Relaxed surfaces of GaHf6N3 (P21/m)

Miller indices refer to the conventional cell with roughly a = 10.1 Å, b = 3.2 Å, c = 10.1 Å, beta = 108.6°. A slab's termination, or an adsorbate's site, needn't be the most stable one. Unless it was free, the lattice is the bulk crystal's, which may come from another functional.

A (20-1) slab with CO added as an adsorbate (CGa8Hf48N24O), relaxed in r2SCAN with the first 40 atoms held:
82
Lattice="6.3972 0 0 0 19.3905 0 0 0 23.438" pbc="T T F"
Ga 2.399 3.525 6.309
Ga 5.598 3.525 6.309
Hf 0.8 11.946 6.308
Hf 3.998 11.946 6.308
Hf 2.399 14.763 6.662
Hf 5.598 14.763 6.662
N 2.399 19.119 6.92
N 5.598 19.119 6.92
Hf 0.8 1.21 6.968
Hf 3.998 1.21 6.968
Hf 0.8 8.771 7.02
Hf 3.998 8.771 7.02
N 2.399 7.223 7.095
N 5.598 7.223 7.095
Hf 0.8 5.736 7.244
Hf 3.998 5.736 7.244
Hf 0.8 17.549 7.191
Hf 3.998 17.549 7.191
N 2.399 12.681 7.56
N 5.598 12.681 7.56
N 0.8 15.429 8.008
N 3.998 15.429 8.008
Hf 2.399 10.705 8.69
Hf 5.598 10.705 8.69
Hf 0.8 13.396 8.931
Hf 3.998 13.396 8.931
N 0.8 1.492 9.116
N 3.998 1.492 9.116
Hf 2.399 3.008 9.08
Hf 5.598 3.008 9.08
N 0.8 9.191 9.212
N 3.998 9.191 9.212
Hf 2.399 19.223 9.308
Hf 5.598 19.223 9.308
Hf 2.399 7.664 9.52
Hf 5.598 7.664 9.52
Hf 2.399 16.031 9.536
Hf 5.598 16.031 9.536
Ga 0.8 5.308 9.917
Ga 3.998 5.308 9.917
Ga 2.415 12.233 11.015
Ga 5.586 12.235 11.013
Hf 0.799 1.496 11.398
Hf 3.994 1.499 11.405
Hf 0.812 9.897 11.387
Hf 3.996 9.882 11.397
Hf 0.798 17.698 11.634
Hf 3.997 17.702 11.633
N 2.398 8.365 11.766
N 5.612 8.361 11.759
N 2.397 16.049 11.823
N 5.597 16.05 11.821
Hf 0.798 14.529 11.859
Hf 3.998 14.532 11.861
Hf 2.399 4.129 11.992
Hf 5.584 4.123 11.995
Hf 0.816 6.833 12.265
Hf 3.993 6.833 12.265
N 2.395 2.097 12.929
N 5.591 2.097 12.927
N 0.805 4.776 13.363
N 3.973 4.837 13.393
Hf 5.591 11.843 13.682
Hf 2.405 11.859 13.689
Hf 2.394 19.374 13.744
Hf 5.593 19.375 13.742
N 0.808 10.378 13.769
N 3.985 10.357 13.843
Hf 5.63 8.81 13.9
Hf 2.379 8.803 13.988
Hf 2.397 16.327 13.973
Hf 5.595 16.336 13.97
N 0.799 17.812 14.02
N 3.993 17.812 14.021
Hf 0.789 2.749 14.282
Hf 3.991 2.791 14.285
Hf 5.639 5.592 14.6
Hf 2.34 5.689 14.64
Ga 0.77 14.028 14.637
Ga 4.023 14.035 14.644
C 0.678 7.331 14.78
O 1.952 7.538 15.581

A (20-1) slab with Hf8N4 beyond the crystal's formula (Ga10Hf68N34), relaxed in r2SCAN:
112
Lattice="3.1986 0 0 0 38.781 0 0 0 28.3678" pbc="T T F"
Ga 2.399 3.537 7.442
Hf 0.8 11.874 7.71
Hf 0.8 31.452 7.653
Hf 2.399 14.646 8.023
Hf 2.399 34.171 7.972
Hf 0.8 1.183 8.101
N 2.399 38.488 8.08
N 2.399 18.962 8.183
Hf 0.8 20.441 8.275
Hf 0.8 5.763 8.423
N 2.399 7.244 8.354
Hf 0.8 8.79 8.355
Hf 0.8 36.92 8.41
Hf 0.8 17.403 8.482
N 2.399 32.121 8.903
N 2.399 12.619 8.976
N 0.8 34.828 9.328
N 0.8 15.347 9.377
Hf 2.399 30.006 9.941
Hf 2.399 10.663 10.114
N 0.8 1.481 10.229
Hf 2.399 3.008 10.182
Hf 2.399 22.273 10.178
Hf 0.8 13.349 10.336
N 0.8 20.726 10.347
Hf 0.8 32.781 10.264
N 0.8 28.583 10.495
Hf 2.399 38.585 10.467
N 0.8 9.169 10.593
Hf 2.399 19.069 10.575
Hf 2.399 7.645 10.82
Ga 0.8 24.761 10.782
Hf 2.399 35.443 10.819
Hf 2.399 15.964 10.887
Hf 2.399 27.124 10.989
Ga 0.8 5.308 11.063
Ga 2.399 31.64 12.339
Hf 0.8 1.511 12.49
Ga 2.399 12.212 12.452
Hf 0.8 20.853 12.549
Hf 0.8 29.273 12.829
Hf 0.8 9.8 12.885
Hf 0.8 37.087 12.896
Hf 0.8 17.624 13.001
Hf 2.399 23.53 12.996
Hf 2.399 4.145 13.075
N 2.399 8.307 13.116
N 2.399 27.764 13.087
Hf 0.8 33.989 13.221
N 2.399 35.463 13.188
Hf 0.8 14.523 13.319
N 2.399 15.991 13.255
Hf 0.8 6.803 13.52
Hf 0.8 26.198 13.506
N 2.399 2.114 13.938
N 2.399 21.524 14
N 0.8 4.791 14.43
N 0.8 24.162 14.368
Hf 2.399 0.103 14.848
Hf 2.399 19.489 14.862
Hf 2.399 31.163 15.049
Hf 2.399 11.698 15.147
N 0.8 29.695 15.113
N 0.8 10.224 15.18
Hf 0.8 2.761 15.293
N 0.8 17.923 15.28
N 0.8 37.38 15.252
Hf 0.8 22.157 15.372
Hf 2.399 28.062 15.367
Hf 2.399 8.6 15.472
Hf 2.399 16.414 15.539
Hf 2.399 35.887 15.483
Hf 2.399 24.834 15.819
Hf 2.399 5.395 15.877
Ga 0.8 33.475 15.916
Ga 0.8 14.047 16.029
Ga 2.399 1.598 17.305
Hf 0.8 18.563 17.378
Hf 0.8 10.243 17.549
Hf 0.8 29.723 17.481
Hf 0.8 38.042 17.548
Ga 2.399 20.926 17.586
Hf 0.8 26.618 17.793
N 2.399 36.518 17.774
Hf 0.8 7.102 17.901
N 2.399 17.104 17.873
N 2.399 24.961 18.021
Hf 2.399 32.338 18.032
N 2.399 5.425 18.139
Hf 2.399 12.905 18.104
Hf 0.8 3.897 18.186
Hf 0.8 23.414 18.19
Hf 0.8 35.023 18.254
Hf 0.8 15.681 18.427
N 2.399 10.859 19.04
N 2.399 30.34 18.99
N 0.8 33.068 19.392
N 0.8 13.566 19.465
Hf 2.399 1.143 19.944
Hf 2.399 28.284 19.886
Hf 2.399 8.767 19.957
Hf 2.399 36.897 20.013
N 0.8 38.443 20.014
Hf 2.399 25.245 20.093
N 0.8 26.725 20.185
Hf 2.399 5.723 20.267
N 0.8 7.199 20.288
Hf 0.8 31.041 20.345
Hf 0.8 11.516 20.396
Hf 2.399 14.234 20.715
Hf 2.399 33.813 20.658
Ga 0.8 3.368 20.926

A (20-1) slab with Hf6N4 beyond the crystal's formula (Ga10Hf66N34), relaxed in r2SCAN:
110
Lattice="3.1986 0 0 0 38.781 0 0 0 28.3678" pbc="T T F"
Ga 2.399 3.438 7.448
Hf 0.8 11.877 7.592
Hf 2.399 14.669 7.915
Hf 0.8 1.063 8.127
N 2.399 19.016 8.127
N 2.399 38.366 8.104
Hf 0.8 20.495 8.248
Hf 2.399 33.989 8.175
N 2.399 7.189 8.277
Hf 0.8 8.747 8.264
Hf 0.8 5.709 8.374
Hf 0.8 17.449 8.397
Hf 0.8 36.792 8.454
N 2.399 12.624 8.852
N 2.399 32.115 9.147
N 0.8 15.369 9.264
N 0.8 34.75 9.439
Hf 2.399 10.655 9.985
Hf 2.399 30.184 10.134
Hf 2.399 2.927 10.186
Hf 0.8 13.356 10.21
Hf 2.399 22.308 10.177
N 0.8 1.4 10.256
N 0.8 20.759 10.327
Hf 0.8 32.762 10.425
N 0.8 9.155 10.488
Hf 2.399 19.099 10.522
N 0.8 28.726 10.501
Hf 2.399 38.512 10.501
Hf 2.399 7.624 10.734
Hf 2.399 15.989 10.778
Ga 0.8 24.859 10.81
Hf 2.399 35.431 10.902
Ga 0.8 5.271 11.017
Hf 2.399 27.257 11.016
Ga 2.399 12.201 12.321
Hf 0.8 1.472 12.524
Hf 0.8 20.86 12.536
Ga 2.399 31.68 12.518
Hf 0.8 9.773 12.754
Hf 0.8 17.625 12.931
Hf 0.8 29.316 12.928
N 2.399 8.288 13.005
Hf 2.399 23.543 13.001
Hf 0.8 37.089 13.018
Hf 2.399 4.119 13.056
N 2.399 15.993 13.148
Hf 0.8 14.524 13.169
N 2.399 27.789 13.156
N 2.399 35.471 13.313
Hf 0.8 6.783 13.445
Hf 0.8 34.009 13.36
Hf 0.8 26.222 13.53
N 2.399 2.111 13.966
N 2.399 21.523 13.991
N 0.8 4.795 14.401
N 0.8 24.164 14.377
Hf 2.399 19.464 14.838
Hf 2.399 0.122 14.923
Hf 2.399 11.677 15.008
N 0.8 10.216 15.055
N 0.8 17.897 15.212
N 0.8 29.694 15.219
Hf 2.399 31.163 15.199
Hf 0.8 2.787 15.312
Hf 2.399 8.598 15.35
Hf 2.399 16.371 15.439
Hf 0.8 22.144 15.367
Hf 2.399 28.062 15.436
N 0.8 37.399 15.363
Hf 2.399 35.914 15.613
Hf 2.399 5.433 15.844
Ga 0.8 14.007 15.85
Hf 2.399 24.826 15.832
Ga 0.8 33.485 16.047
Ga 2.399 1.634 17.351
Hf 0.8 18.43 17.352
Hf 0.8 10.256 17.466
Ga 2.399 20.828 17.557
Hf 0.8 29.698 17.59
Hf 0.8 38.063 17.634
Hf 0.8 26.588 17.846
Hf 0.8 7.175 17.867
Hf 2.399 12.924 17.943
N 2.399 16.961 17.867
N 2.399 36.532 17.88
N 2.399 24.928 18.041
N 2.399 5.506 18.112
Hf 0.8 3.978 18.182
Hf 0.8 15.503 18.234
Hf 0.8 23.378 18.19
Hf 2.399 32.331 18.158
Hf 0.8 35.032 18.383
N 2.399 10.937 18.929
N 2.399 30.318 19.104
N 0.8 13.572 19.221
N 0.8 33.063 19.515
Hf 2.399 8.895 19.913
Hf 2.399 1.197 19.994
Hf 2.399 28.238 19.97
Hf 2.399 25.191 20.12
Hf 2.399 36.94 20.104
N 0.8 38.497 20.091
Hf 2.399 5.842 20.241
Hf 0.8 11.697 20.192
N 0.8 26.671 20.241
N 0.8 7.321 20.264
Hf 0.8 31.018 20.453
Hf 2.399 33.809 20.776
Ga 0.8 3.468 20.92
